Relaxed surfaces of Ir9Si5 (P-3m1)

Miller indices refer to the conventional cell with roughly a = 4.0 Å, c = 14.8 Å. A slab's termination, or an adsorbate's site, needn't be the most stable one. Unless it was free, the lattice is the bulk crystal's, which may come from another functional.

A (11-20) slab (45 Ir and 25 Si atoms), relaxed in r2SCAN:
70
Lattice="6.8981 0 0 0 14.7762 0 0 0 22.2853" pbc="T T F"
Si 2.251 1.04 7.145
Si 4.647 13.736 7.145
Ir 4.547 1.584 7.171
Ir 2.259 3.436 7.197
Si 4.606 4.188 7.22
Ir 0.054 4.938 7.186
Ir 4.537 6.646 7.188
Si 0 7.388 7.222
Ir 2.361 8.131 7.188
Ir 6.844 9.838 7.186
Si 2.292 10.589 7.22
Ir 4.639 11.341 7.197
Ir 2.351 13.193 7.171
Ir 0 0 7.277
Si 5.76 1.024 9.137
Si 1.138 13.752 9.137
Ir 3.449 0 9.197
Ir 1.179 1.709 9.174
Ir 5.758 3.366 9.152
Si 1.154 4.181 9.201
Ir 3.456 4.974 9.179
Ir 1.155 6.591 9.175
Si 3.449 7.388 9.21
Ir 5.743 8.185 9.175
Ir 3.442 9.802 9.179
Si 5.744 10.596 9.201
Ir 1.14 11.41 9.152
Ir 5.719 13.067 9.174
Ir 0 0 11.143
Si 2.324 1.026 11.143
Ir 4.627 1.681 11.143
Ir 2.336 3.376 11.143
Si 4.618 4.159 11.143
Ir 0.001 4.982 11.143
Ir 4.617 6.577 11.143
Si 0 7.388 11.143
Ir 2.281 8.2 11.143
Ir 6.897 9.794 11.143
Si 2.28 10.617 11.143
Ir 4.562 11.4 11.143
Ir 2.271 13.096 11.143
Si 4.574 13.751 11.143
Ir 3.449 0 13.088
Si 5.76 1.024 13.148
Ir 1.179 1.709 13.111
Ir 5.758 3.366 13.134
Si 1.154 4.181 13.084
Ir 3.456 4.974 13.107
Ir 1.155 6.591 13.11
Si 3.449 7.388 13.075
Ir 5.743 8.185 13.11
Ir 3.442 9.802 13.107
Si 5.744 10.596 13.084
Ir 1.14 11.41 13.134
Ir 5.719 13.067 13.111
Si 1.138 13.752 13.148
Ir 0 0 15.008
Si 2.251 1.04 15.141
Ir 4.547 1.584 15.114
Ir 2.259 3.436 15.088
Si 4.606 4.188 15.065
Ir 0.054 4.938 15.099
Ir 4.537 6.646 15.097
Si 0 7.388 15.063
Ir 2.361 8.131 15.097
Ir 6.844 9.838 15.099
Si 2.292 10.589 15.065
Ir 4.639 11.341 15.088
Ir 2.351 13.193 15.114
Si 4.647 13.736 15.141

A (11-20) slab with H2O added as an adsorbate (2 H, 45 Ir, 1 O and 25 Si atoms), relaxed in r2SCAN with the first 42 atoms held:
73
Lattice="6.8981 0 0 0 14.7762 0 0 0 22.2853" pbc="T T F"
Si 2.251 1.04 5.895
Ir 4.547 1.584 5.921
Ir 2.259 3.436 5.947
Ir 0.054 4.938 5.936
Ir 4.537 6.646 5.938
Ir 2.361 8.131 5.938
Ir 6.844 9.838 5.936
Ir 4.639 11.341 5.947
Ir 2.351 13.193 5.921
Si 4.647 13.736 5.895
Ir 0 0 6.027
Si 4.606 4.188 5.97
Si 0 7.388 5.972
Si 2.292 10.589 5.97
Ir 3.449 0 7.947
Si 5.76 1.024 7.887
Ir 1.179 1.709 7.924
Ir 5.758 3.366 7.902
Ir 3.456 4.974 7.929
Ir 1.155 6.591 7.925
Ir 5.743 8.185 7.925
Ir 3.442 9.802 7.929
Ir 1.14 11.41 7.902
Ir 5.719 13.067 7.924
Si 1.138 13.752 7.887
Si 1.154 4.181 7.951
Si 3.449 7.388 7.96
Si 5.744 10.596 7.951
Ir 0 0 9.893
Si 2.324 1.026 9.893
Ir 4.627 1.681 9.893
Ir 2.336 3.376 9.893
Si 4.618 4.159 9.893
Ir 0.001 4.982 9.893
Ir 4.617 6.577 9.893
Si 0 7.388 9.893
Ir 2.281 8.2 9.893
Ir 6.897 9.794 9.893
Si 2.28 10.617 9.893
Ir 4.562 11.4 9.893
Ir 2.271 13.096 9.893
Si 4.574 13.751 9.893
Si 1.152 4.179 11.831
Si 3.446 7.376 11.821
Ir 3.455 9.787 11.838
Si 5.755 10.596 11.842
Si 5.752 1.049 11.87
Ir 1.185 1.707 11.859
Ir 5.76 3.382 11.876
Ir 3.452 4.969 11.858
Ir 1.151 6.585 11.859
Ir 5.741 8.177 11.859
Ir 1.153 11.413 11.898
Ir 5.745 13.063 11.859
Si 1.169 13.758 11.948
Ir 3.45 14.766 11.867
Ir 6.815 0.084 13.752
Ir 2.237 3.442 13.845
Si 4.592 4.182 13.822
Ir 4.54 6.633 13.843
Si 6.893 7.376 13.819
Si 2.293 10.501 13.777
Ir 4.609 11.328 13.826
Si 2.268 1.047 13.892
Ir 4.561 1.651 13.851
Ir 0.045 4.931 13.854
Ir 2.359 8.088 13.853
Ir 6.847 9.827 13.865
Si 4.643 13.708 13.873
Ir 2.318 13.341 14.005
H 0.782 11.806 15.611
O 1.205 12.654 15.847
H 0.467 13.281 15.908

A (11-20) slab with NH3 added as an adsorbate (3 H, 45 Ir, 1 N and 25 Si atoms), relaxed in r2SCAN with the first 42 atoms held:
74
Lattice="6.8981 0 0 0 14.7762 0 0 0 22.2853" pbc="T T F"
Si 2.251 1.04 5.895
Ir 4.547 1.584 5.921
Ir 2.259 3.436 5.947
Ir 0.054 4.938 5.936
Ir 4.537 6.646 5.938
Ir 2.361 8.131 5.938
Ir 6.844 9.838 5.936
Ir 4.639 11.341 5.947
Ir 2.351 13.193 5.921
Si 4.647 13.736 5.895
Ir 0 0 6.027
Si 4.606 4.188 5.97
Si 0 7.388 5.972
Si 2.292 10.589 5.97
Ir 3.449 0 7.947
Si 5.76 1.024 7.887
Ir 1.179 1.709 7.924
Ir 5.758 3.366 7.902
Ir 3.456 4.974 7.929
Ir 1.155 6.591 7.925
Ir 5.743 8.185 7.925
Ir 3.442 9.802 7.929
Ir 1.14 11.41 7.902
Ir 5.719 13.067 7.924
Si 1.138 13.752 7.887
Si 1.154 4.181 7.951
Si 3.449 7.388 7.96
Si 5.744 10.596 7.951
Ir 0 0 9.893
Si 2.324 1.026 9.893
Ir 4.627 1.681 9.893
Ir 2.336 3.376 9.893
Si 4.618 4.159 9.893
Ir 0.001 4.982 9.893
Ir 4.617 6.577 9.893
Si 0 7.388 9.893
Ir 2.281 8.2 9.893
Ir 6.897 9.794 9.893
Si 2.28 10.617 9.893
Ir 4.562 11.4 9.893
Ir 2.271 13.096 9.893
Si 4.574 13.751 9.893
Si 1.151 4.179 11.831
Si 3.446 7.377 11.821
Ir 3.452 9.787 11.839
Si 5.751 10.597 11.842
Si 5.755 1.046 11.873
Ir 1.183 1.709 11.859
Ir 5.759 3.382 11.875
Ir 3.452 4.97 11.858
Ir 1.151 6.585 11.86
Ir 5.741 8.179 11.857
Ir 1.15 11.414 11.898
Ir 5.746 13.062 11.859
Ir 3.448 14.766 11.867
Si 1.175 13.757 11.958
Ir 6.816 0.078 13.754
Ir 4.563 1.661 13.847
Ir 2.236 3.444 13.846
Si 4.592 4.184 13.823
Ir 4.536 6.635 13.843
Si 6.89 7.374 13.818
Si 2.278 10.502 13.774
Ir 4.593 11.335 13.824
Si 2.273 1.051 13.887
Ir 0.042 4.932 13.853
Ir 2.353 8.093 13.853
Ir 6.826 9.818 13.86
Si 4.647 13.714 13.869
Ir 2.328 13.353 14.04
H 0.495 12.283 15.666
N 1.375 12.741 15.899
H 1.942 12.081 16.421
H 1.167 13.536 16.493

A (10-13) slab (72 Ir and 40 Si atoms), relaxed in r2SCAN:
112
Lattice="7.9653 0 0 1.9913 18.0389 0 0 0 25.6978" pbc="T T F"
Si 1.991 8.063 7.438
Si 5.974 8.032 7.489
Si 7.962 14.287 7.555
Si 3.981 14.371 7.567
Si 1.997 3.737 7.94
Ir 1.987 1.563 8.618
Ir 4.203 3.964 8.595
Ir 7.757 3.963 8.6
Ir 1.992 5.98 8.569
Ir 5.973 5.97 8.634
Ir 3.969 8.019 8.599
Ir 7.979 8.017 8.6
Ir 1.988 10.147 8.647
Ir 5.975 10.131 8.659
Ir 3.983 12.196 8.71
Ir 7.964 12.188 8.712
Ir 2 14.251 8.694
Ir 5.961 14.252 8.696
Ir 7.966 16.317 8.714
Ir 3.982 16.432 8.719
Ir 4.103 0.071 8.773
Ir 7.836 0.068 8.765
Ir 5.975 1.966 8.766
Si 3.979 9.995 9.903
Si 7.967 9.987 9.911
Si 3.973 6.028 9.973
Si 7.974 6.026 9.971
Si 3.952 2.082 10.089
Si 7.995 2.08 10.092
Si 1.994 12.302 10.07
Si 5.971 12.298 10.069
Si 2.001 16.128 10.158
Si 5.965 16.128 10.158
Ir 1.992 2.083 11.433
Ir 5.973 2.094 11.444
Ir 3.975 4.088 11.384
Ir 7.972 4.088 11.387
Ir 1.991 6.083 11.37
Ir 5.974 6.091 11.375
Ir 3.982 8.125 11.432
Ir 7.966 8.123 11.439
Ir 1.992 10.128 11.443
Ir 5.973 10.126 11.449
Ir 3.991 0.099 11.489
Ir 7.957 0.098 11.487
Ir 3.983 12.147 11.493
Ir 7.966 12.145 11.492
Ir 3.983 16.135 11.518
Ir 7.965 16.124 11.501
Ir 1.991 14.153 11.558
Ir 5.975 14.151 11.558
Si 1.994 7.989 12.738
Si 5.972 7.988 12.74
Si 1.99 0.118 12.846
Si 1.992 4.108 12.768
Si 5.973 4.116 12.767
Si 5.975 0.115 12.852
Si 3.984 14.157 12.93
Si 7.965 14.165 12.93
Si 3.985 10.284 12.958
Si 7.963 10.283 12.96
Ir 3.981 4.121 14.14
Ir 7.965 4.12 14.139
Ir 3.974 0.135 14.209
Ir 7.973 0.135 14.211
Ir 1.992 2.148 14.197
Ir 5.974 2.137 14.18
Ir 1.991 6.127 14.206
Ir 5.973 6.125 14.205
Ir 3.983 8.146 14.249
Ir 7.964 8.144 14.255
Ir 1.991 10.15 14.259
Ir 5.975 10.147 14.265
Ir 3.982 12.181 14.323
Ir 7.966 12.189 14.328
Ir 1.984 14.185 14.311
Ir 5.982 14.184 14.314
Ir 3.984 16.179 14.254
Ir 7.964 16.189 14.265
Si 3.992 2.144 15.54
Si 7.955 2.145 15.54
Si 3.985 5.975 15.628
Si 7.963 5.97 15.628
Si 1.962 16.192 15.606
Si 6.005 16.19 15.609
Si 1.982 12.247 15.727
Si 5.983 12.244 15.725
Si 1.99 8.285 15.787
Si 5.977 8.277 15.795
Ir 0.13 0.165 16.933
Ir 3.862 0.162 16.925
Ir 3.982 16.306 16.932
Ir 5.975 1.84 16.979
Ir 1.991 1.956 16.983
Ir 3.996 4.02 17.002
Ir 7.957 4.021 17.004
Ir 1.992 6.084 16.985
Ir 5.974 6.077 16.988
Ir 3.981 8.142 17.039
Ir 7.969 8.125 17.05
Ir 1.978 10.255 17.097
Ir 5.988 10.253 17.099
Ir 3.983 12.302 17.064
Ir 7.964 12.293 17.129
Ir 2.2 14.309 17.098
Ir 5.753 14.309 17.103
Ir 7.97 16.709 17.08
Si 7.96 14.535 17.757
Si 5.976 3.902 18.131
Si 1.994 3.985 18.143
Si 3.982 10.24 18.209
Si 7.966 10.209 18.26

A (10-13) slab with H2O added as an adsorbate (2 H, 72 Ir, 1 O and 40 Si atoms), relaxed in r2SCAN with the first 59 atoms held:
115
Lattice="7.9653 0 0 1.9913 18.0389 0 0 0 25.6978" pbc="T T F"
Si 5.974 8.032 6.239
Si 1.991 8.063 6.188
Si 7.962 14.287 6.305
Si 3.981 14.371 6.317
Si 1.997 3.737 6.69
Ir 4.203 3.964 7.345
Ir 7.757 3.963 7.35
Ir 1.992 5.98 7.319
Ir 3.969 8.019 7.349
Ir 1.987 1.563 7.368
Ir 5.973 5.97 7.384
Ir 7.979 8.017 7.35
Ir 1.988 10.147 7.397
Ir 5.975 10.131 7.409
Ir 2 14.251 7.444
Ir 5.961 14.252 7.446
Ir 4.103 0.071 7.523
Ir 7.836 0.068 7.515
Ir 5.975 1.966 7.516
Ir 3.983 12.196 7.46
Ir 7.964 12.188 7.462
Ir 7.966 16.317 7.464
Ir 3.982 16.432 7.469
Si 3.973 6.028 8.723
Si 7.974 6.026 8.721
Si 3.979 9.995 8.653
Si 7.967 9.987 8.661
Si 3.952 2.082 8.839
Si 7.995 2.08 8.842
Si 1.994 12.302 8.82
Si 5.971 12.298 8.819
Si 2.001 16.128 8.908
Si 5.965 16.128 8.908
Ir 3.975 4.088 10.134
Ir 7.972 4.088 10.137
Ir 1.991 6.083 10.12
Ir 5.974 6.091 10.125
Ir 3.991 0.099 10.239
Ir 7.957 0.098 10.237
Ir 1.992 2.083 10.183
Ir 5.973 2.094 10.194
Ir 3.982 8.125 10.182
Ir 7.966 8.123 10.189
Ir 1.992 10.128 10.193
Ir 5.973 10.126 10.199
Ir 3.983 12.147 10.243
Ir 7.966 12.145 10.242
Ir 1.991 14.153 10.308
Ir 5.975 14.151 10.308
Ir 3.983 16.135 10.268
Ir 7.965 16.124 10.251
Si 1.992 4.108 11.518
Si 5.973 4.116 11.517
Si 1.994 7.989 11.488
Si 5.972 7.988 11.49
Si 1.99 0.118 11.596
Si 5.975 0.115 11.602
Si 3.984 14.157 11.68
Si 7.965 14.165 11.68
Si 3.985 10.286 11.71
Si 7.963 10.282 11.71
Ir 5.974 2.137 12.934
Ir 3.982 4.119 12.89
Ir 7.966 4.119 12.89
Ir 3.975 0.134 12.96
Ir 7.973 0.137 12.961
Ir 1.992 2.15 12.951
Ir 1.992 6.127 12.956
Ir 5.974 6.125 12.955
Ir 3.983 8.148 13.001
Ir 7.966 8.144 13.008
Ir 5.977 10.149 13.018
Ir 1.99 10.153 13.01
Ir 3.982 16.176 13.007
Ir 7.962 16.186 13.014
Ir 3.984 12.185 13.076
Ir 7.966 12.192 13.077
Ir 1.98 14.186 13.057
Ir 5.985 14.185 13.06
Si 3.994 2.139 14.295
Si 7.955 2.142 14.294
Si 1.96 16.199 14.349
Si 3.986 5.975 14.377
Si 7.963 5.97 14.377
Si 5.996 16.192 14.358
Si 1.991 8.289 14.541
Si 5.978 8.279 14.548
Si 1.986 12.247 14.474
Si 5.984 12.251 14.48
Ir 0.138 0.159 15.695
Ir 3.854 0.152 15.684
Ir 5.976 1.828 15.734
Ir 1.992 1.96 15.733
Ir 3.996 4.021 15.749
Ir 1.993 6.086 15.734
Ir 5.973 6.076 15.738
Ir 3.971 16.305 15.703
Ir 7.956 4.021 15.753
Ir 3.983 8.145 15.792
Ir 7.969 8.127 15.806
Ir 1.98 10.26 15.85
Ir 5.992 10.26 15.848
Ir 3.987 12.314 15.825
Ir 2.21 14.312 15.831
Ir 5.776 14.314 15.841
Ir 7.968 16.703 15.822
Ir 7.972 12.3 15.888
Si 7.973 14.54 16.59
Si 5.975 3.896 16.878
Si 1.995 3.988 16.892
Si 3.987 10.246 16.957
Si 7.968 10.219 17.011
O 8.092 14.526 18.57
H 8.588 13.729 18.82
H 8.632 15.292 18.824

A (10-13) slab with H2O added as an adsorbate (2 H, 72 Ir, 1 O and 40 Si atoms), relaxed in r2SCAN with the first 59 atoms held:
115
Lattice="7.9653 0 0 1.9913 18.0389 0 0 0 25.6978" pbc="T T F"
Si 5.974 8.032 6.239
Si 1.991 8.063 6.188
Si 7.962 14.287 6.305
Si 3.981 14.371 6.317
Si 1.997 3.737 6.69
Ir 4.203 3.964 7.345
Ir 7.757 3.963 7.35
Ir 1.992 5.98 7.319
Ir 3.969 8.019 7.349
Ir 1.987 1.563 7.368
Ir 5.973 5.97 7.384
Ir 7.979 8.017 7.35
Ir 1.988 10.147 7.397
Ir 5.975 10.131 7.409
Ir 2 14.251 7.444
Ir 5.961 14.252 7.446
Ir 4.103 0.071 7.523
Ir 7.836 0.068 7.515
Ir 5.975 1.966 7.516
Ir 3.983 12.196 7.46
Ir 7.964 12.188 7.462
Ir 7.966 16.317 7.464
Ir 3.982 16.432 7.469
Si 3.973 6.028 8.723
Si 7.974 6.026 8.721
Si 3.979 9.995 8.653
Si 7.967 9.987 8.661
Si 3.952 2.082 8.839
Si 7.995 2.08 8.842
Si 1.994 12.302 8.82
Si 5.971 12.298 8.819
Si 2.001 16.128 8.908
Si 5.965 16.128 8.908
Ir 3.975 4.088 10.134
Ir 7.972 4.088 10.137
Ir 1.991 6.083 10.12
Ir 5.974 6.091 10.125
Ir 3.991 0.099 10.239
Ir 7.957 0.098 10.237
Ir 1.992 2.083 10.183
Ir 5.973 2.094 10.194
Ir 3.982 8.125 10.182
Ir 7.966 8.123 10.189
Ir 1.992 10.128 10.193
Ir 5.973 10.126 10.199
Ir 3.983 12.147 10.243
Ir 7.966 12.145 10.242
Ir 1.991 14.153 10.308
Ir 5.975 14.151 10.308
Ir 3.983 16.135 10.268
Ir 7.965 16.124 10.251
Si 1.992 4.108 11.518
Si 5.973 4.116 11.517
Si 1.994 7.989 11.488
Si 5.972 7.988 11.49
Si 1.99 0.118 11.596
Si 5.975 0.115 11.602
Si 3.984 14.157 11.68
Si 7.965 14.165 11.68
Si 3.984 10.284 11.707
Si 7.964 10.282 11.708
Ir 5.975 2.142 12.925
Ir 3.98 4.128 12.886
Ir 7.968 4.127 12.886
Ir 3.976 0.133 12.959
Ir 7.97 0.136 12.961
Ir 1.992 2.147 12.952
Ir 1.991 6.128 12.958
Ir 5.974 6.126 12.957
Ir 3.983 8.145 12.999
Ir 7.966 8.144 13.006
Ir 1.991 10.146 13.009
Ir 5.976 10.146 13.014
Ir 3.978 16.181 13.021
Ir 7.961 16.187 13.037
Ir 3.983 12.18 13.071
Ir 7.968 12.189 13.075
Ir 1.985 14.186 13.065
Ir 5.981 14.187 13.063
Si 3.992 2.161 14.274
Si 7.957 2.161 14.277
Si 3.985 5.977 14.38
Si 7.964 5.973 14.38
Si 1.992 16.193 14.375
Si 5.959 16.19 14.381
Si 1.99 8.276 14.539
Si 5.978 8.276 14.541
Si 1.984 12.237 14.472
Si 5.989 12.235 14.47
Ir 0.056 0.202 15.658
Ir 3.926 0.2 15.652
Ir 5.973 1.882 15.728
Ir 3.99 4.021 15.746
Ir 7.96 4.021 15.75
Ir 1.993 6.075 15.739
Ir 5.973 6.081 15.742
Ir 3.969 16.314 15.745
Ir 1.993 1.874 15.78
Ir 3.984 8.136 15.791
Ir 7.967 8.121 15.803
Ir 1.981 10.247 15.845
Ir 5.991 10.248 15.847
Ir 3.99 12.287 15.814
Ir 2.203 14.279 15.836
Ir 5.787 14.276 15.835
Ir 7.961 16.689 15.846
Ir 7.97 12.283 15.886
Si 7.976 14.52 16.531
Si 1.994 3.94 16.874
Si 5.974 3.926 16.882
Si 3.986 10.231 16.96
Si 7.97 10.203 17.011
O 4.104 16.523 18.063
H 4.07 17.488 18.144
H 5.025 16.289 18.244

A (10-13) slab with NH3 added as an adsorbate (3 H, 72 Ir, 1 N and 40 Si atoms), relaxed in r2SCAN with the first 59 atoms held:
116
Lattice="7.9653 0 0 1.9913 18.0389 0 0 0 25.6978" pbc="T T F"
Si 5.974 8.032 6.239
Si 1.991 8.063 6.188
Si 7.962 14.287 6.305
Si 3.981 14.371 6.317
Si 1.997 3.737 6.69
Ir 4.203 3.964 7.345
Ir 7.757 3.963 7.35
Ir 1.992 5.98 7.319
Ir 3.969 8.019 7.349
Ir 1.987 1.563 7.368
Ir 5.973 5.97 7.384
Ir 7.979 8.017 7.35
Ir 1.988 10.147 7.397
Ir 5.975 10.131 7.409
Ir 2 14.251 7.444
Ir 5.961 14.252 7.446
Ir 4.103 0.071 7.523
Ir 7.836 0.068 7.515
Ir 5.975 1.966 7.516
Ir 3.983 12.196 7.46
Ir 7.964 12.188 7.462
Ir 7.966 16.317 7.464
Ir 3.982 16.432 7.469
Si 3.973 6.028 8.723
Si 7.974 6.026 8.721
Si 3.979 9.995 8.653
Si 7.967 9.987 8.661
Si 3.952 2.082 8.839
Si 7.995 2.08 8.842
Si 1.994 12.302 8.82
Si 5.971 12.298 8.819
Si 2.001 16.128 8.908
Si 5.965 16.128 8.908
Ir 3.975 4.088 10.134
Ir 7.972 4.088 10.137
Ir 1.991 6.083 10.12
Ir 5.974 6.091 10.125
Ir 3.991 0.099 10.239
Ir 7.957 0.098 10.237
Ir 1.992 2.083 10.183
Ir 5.973 2.094 10.194
Ir 3.982 8.125 10.182
Ir 7.966 8.123 10.189
Ir 1.992 10.128 10.193
Ir 5.973 10.126 10.199
Ir 3.983 12.147 10.243
Ir 7.966 12.145 10.242
Ir 1.991 14.153 10.308
Ir 5.975 14.151 10.308
Ir 3.983 16.135 10.268
Ir 7.965 16.124 10.251
Si 1.992 4.108 11.518
Si 5.973 4.116 11.517
Si 1.994 7.989 11.488
Si 5.972 7.988 11.49
Si 1.99 0.118 11.596
Si 5.975 0.115 11.602
Si 3.984 14.157 11.68
Si 7.965 14.165 11.68
Si 3.984 10.286 11.708
Si 7.964 10.284 11.709
Ir 5.974 2.143 12.926
Ir 3.98 4.129 12.886
Ir 7.967 4.129 12.886
Ir 3.978 0.132 12.963
Ir 7.97 0.133 12.964
Ir 1.991 2.147 12.95
Ir 1.991 6.128 12.959
Ir 5.973 6.127 12.958
Ir 3.982 8.146 12.998
Ir 7.966 8.146 13.005
Ir 1.991 10.148 13.009
Ir 5.975 10.147 13.014
Ir 3.981 16.18 13.028
Ir 7.964 16.184 13.042
Ir 3.983 12.181 13.076
Ir 7.966 12.192 13.074
Ir 1.987 14.189 13.06
Ir 5.979 14.189 13.06
Si 3.992 2.158 14.274
Si 7.954 2.162 14.274
Si 3.985 5.98 14.381
Si 7.962 5.977 14.381
Si 2.017 16.187 14.387
Si 5.944 16.185 14.388
Si 1.989 8.28 14.539
Si 5.977 8.278 14.541
Si 1.979 12.238 14.469
Si 5.989 12.239 14.471
Ir 0.044 0.198 15.649
Ir 3.937 0.191 15.65
Ir 5.973 1.879 15.735
Ir 3.989 4.022 15.744
Ir 7.959 4.021 15.748
Ir 1.992 6.079 15.739
Ir 5.973 6.083 15.744
Ir 1.991 1.88 15.764
Ir 3.982 8.143 15.791
Ir 7.966 8.129 15.802
Ir 1.98 10.253 15.842
Ir 5.986 10.253 15.845
Ir 3.985 12.306 15.821
Ir 2.16 14.272 15.823
Ir 5.818 14.273 15.828
Ir 3.979 16.34 15.819
Ir 7.965 16.635 15.835
Ir 7.966 12.298 15.888
Si 7.973 14.501 16.662
Si 1.992 3.941 16.872
Si 5.973 3.925 16.881
Si 3.982 10.247 16.958
Si 7.967 10.218 17.005
N 3.964 16.399 17.994
H 4.056 17.357 18.317
H 4.735 15.852 18.366
H 3.096 16.019 18.359

A (01-16) slab (45 Ir and 25 Si atoms), relaxed in r2SCAN:
70
Lattice="3.9826 0 0 0 25.4282 0 0 0 22.68" pbc="T T F"
Si 1.991 1.435 7.123
Ir 0 25.37 7.211
Ir 0 5.776 7.335
Ir 0 2.771 7.351
Si 1.991 7.201 7.379
Ir 0 8.687 7.382
Ir 0 11.295 7.419
Si 1.991 12.755 7.442
Ir 0 14.23 7.392
Ir 0 16.868 7.405
Si 1.991 18.34 7.439
Ir 0 19.821 7.404
Ir 0 22.444 7.383
Si 1.991 23.82 7.4
Si 0 4.347 9.163
Si 0 1.272 9.346
Ir 1.991 2.843 9.293
Ir 1.991 5.679 9.343
Ir 1.991 8.542 9.349
Ir 1.991 25.388 9.27
Si 0 9.945 9.431
Ir 1.991 11.334 9.393
Ir 1.991 14.147 9.382
Si 0 15.534 9.414
Ir 1.991 16.929 9.376
Ir 1.991 19.75 9.387
Si 0 21.145 9.419
Ir 1.991 22.552 9.401
Si 1.991 7.157 11.231
Ir 0 2.768 11.286
Ir 0 5.614 11.34
Si 1.991 12.709 11.34
Ir 0 14.096 11.332
Ir 0 16.947 11.342
Si 1.991 18.328 11.34
Ir 0 19.709 11.338
Ir 0 22.56 11.348
Si 1.991 23.947 11.34
Ir 0 25.344 11.292
Si 1.991 4.071 11.449
Ir 0 8.46 11.394
Ir 0 11.312 11.388
Si 0 1.283 13.249
Ir 1.991 2.686 13.331
Ir 1.991 5.549 13.337
Si 0 9.956 13.334
Ir 1.991 14.104 13.279
Si 0 15.511 13.26
Ir 1.991 16.906 13.293
Ir 1.991 19.727 13.304
Si 0 21.122 13.266
Ir 1.991 22.509 13.298
Ir 1.991 25.322 13.287
Ir 1.991 8.385 13.387
Ir 1.991 11.268 13.41
Si 0 6.881 13.517
Si 1.991 18.316 15.241
Si 1.991 23.901 15.238
Ir 0 2.541 15.298
Si 1.991 4.027 15.301
Ir 0 5.452 15.345
Ir 0 8.457 15.329
Si 1.991 12.836 15.28
Ir 0 14.212 15.297
Ir 0 16.835 15.276
Ir 0 19.788 15.275
Ir 0 22.426 15.288
Ir 0 25.361 15.261
Ir 0 11.286 15.469
Si 1.991 9.793 15.557

A (01-16) slab with H2O added as an adsorbate (2 H, 90 Ir, 1 O and 50 Si atoms), relaxed in r2SCAN with the first 82 atoms held:
143
Lattice="7.9653 0 0 0 25.4282 0 0 0 22.68" pbc="T T F"
Si 1.991 1.435 5.873
Si 5.974 1.435 5.873
Ir 0 25.37 5.961
Ir 3.983 25.37 5.961
Ir 0 2.771 6.101
Ir 3.983 2.771 6.101
Ir 0 5.776 6.085
Ir 3.983 5.776 6.085
Si 1.991 7.201 6.129
Si 5.974 7.201 6.129
Ir 0 8.687 6.132
Ir 3.983 8.687 6.132
Ir 0 14.23 6.142
Ir 3.983 14.23 6.142
Ir 0 22.444 6.133
Ir 3.983 22.444 6.133
Ir 0 11.295 6.169
Ir 3.983 11.295 6.169
Si 1.991 12.755 6.192
Si 5.974 12.755 6.192
Ir 0 16.868 6.155
Ir 3.983 16.868 6.155
Si 1.991 18.34 6.189
Si 5.974 18.34 6.189
Ir 0 19.821 6.154
Ir 3.983 19.821 6.154
Si 1.991 23.82 6.15
Si 5.974 23.82 6.15
Si 0 4.347 7.913
Si 3.983 4.347 7.913
Ir 1.991 2.843 8.043
Ir 5.974 2.843 8.043
Ir 1.991 25.388 8.02
Ir 5.974 25.388 8.02
Si 0 1.272 8.096
Si 3.983 1.272 8.096
Ir 1.991 5.679 8.093
Ir 5.974 5.679 8.093
Ir 1.991 8.542 8.099
Ir 5.974 8.542 8.099
Ir 1.991 11.334 8.143
Ir 5.974 11.334 8.143
Ir 1.991 14.147 8.132
Ir 5.974 14.147 8.132
Ir 1.991 16.929 8.126
Ir 5.974 16.929 8.126
Ir 1.991 19.75 8.137
Ir 5.974 19.75 8.137
Si 0 9.945 8.181
Si 3.983 9.945 8.181
Si 0 15.534 8.164
Si 3.983 15.534 8.164
Si 0 21.145 8.169
Si 3.983 21.145 8.169
Ir 1.991 22.552 8.151
Ir 5.974 22.552 8.151
Ir 0 2.768 10.036
Ir 3.983 2.768 10.036
Si 1.991 7.157 9.981
Si 5.974 7.157 9.981
Ir 0 25.344 10.042
Ir 3.983 25.344 10.042
Ir 0 5.614 10.09
Ir 3.983 5.614 10.09
Ir 0 8.46 10.144
Ir 3.983 8.46 10.144
Ir 0 11.312 10.138
Ir 3.983 11.312 10.138
Si 1.991 12.709 10.09
Si 5.974 12.709 10.09
Ir 0 14.096 10.082
Ir 3.983 14.096 10.082
Ir 0 16.947 10.092
Ir 3.983 16.947 10.092
Si 1.991 18.328 10.09
Si 5.974 18.328 10.09
Ir 0 19.709 10.088
Ir 3.983 19.709 10.088
Ir 0 22.56 10.098
Ir 3.983 22.56 10.098
Si 1.991 23.947 10.09
Si 5.974 23.947 10.09
Si 1.989 4.071 10.199
Si 5.976 4.071 10.199
Si 0 1.276 11.998
Si 3.983 1.279 12
Ir 1.991 14.103 12.032
Ir 5.974 14.103 12.032
Si 0 15.509 12.01
Si 3.983 15.507 12.011
Ir 1.992 16.904 12.044
Ir 5.974 16.904 12.044
Si 0 21.123 12.014
Si 3.983 21.122 12.016
Ir 1.992 22.51 12.049
Ir 5.973 22.51 12.049
Ir 1.988 25.319 12.04
Ir 5.977 25.319 12.04
Ir 1.991 2.683 12.079
Ir 5.974 2.683 12.079
Ir 1.972 5.538 12.091
Ir 5.993 5.538 12.091
Ir 1.991 8.376 12.137
Ir 5.975 8.376 12.137
Si 3.983 9.949 12.081
Si 0 9.96 12.072
Ir 1.991 19.727 12.052
Ir 5.975 19.727 12.052
Ir 1.993 11.263 12.156
Ir 5.972 11.263 12.156
Si 0 6.864 12.323
Si 3.983 6.865 12.261
Ir 0 2.54 14.025
Ir 3.983 2.546 14.049
Si 1.992 4.038 14.04
Si 5.973 4.038 14.04
Si 1.986 12.836 14.03
Si 5.979 12.836 14.03
Ir 0 16.839 14.024
Ir 3.983 16.832 14.025
Si 1.993 18.314 13.989
Si 5.972 18.314 13.989
Ir 0 19.786 14.021
Ir 3.983 19.787 14.021
Ir 0 22.424 14.038
Ir 3.983 22.427 14.041
Si 1.991 23.902 13.991
Si 5.974 23.902 13.991
Ir 0 25.356 14.022
Ir 3.983 25.364 14.015
Ir 3.983 5.458 14.102
Ir 3.983 8.432 14.087
Ir 0 8.496 14.081
Ir 0 14.221 14.055
Ir 3.983 14.208 14.053
Ir 0 5.469 14.202
Ir 0 11.3 14.204
Ir 3.983 11.283 14.205
Si 2.003 9.795 14.312
Si 5.963 9.795 14.312
O 0 5.893 16.474
H 0.763 6.477 16.575
H 7.202 6.477 16.575
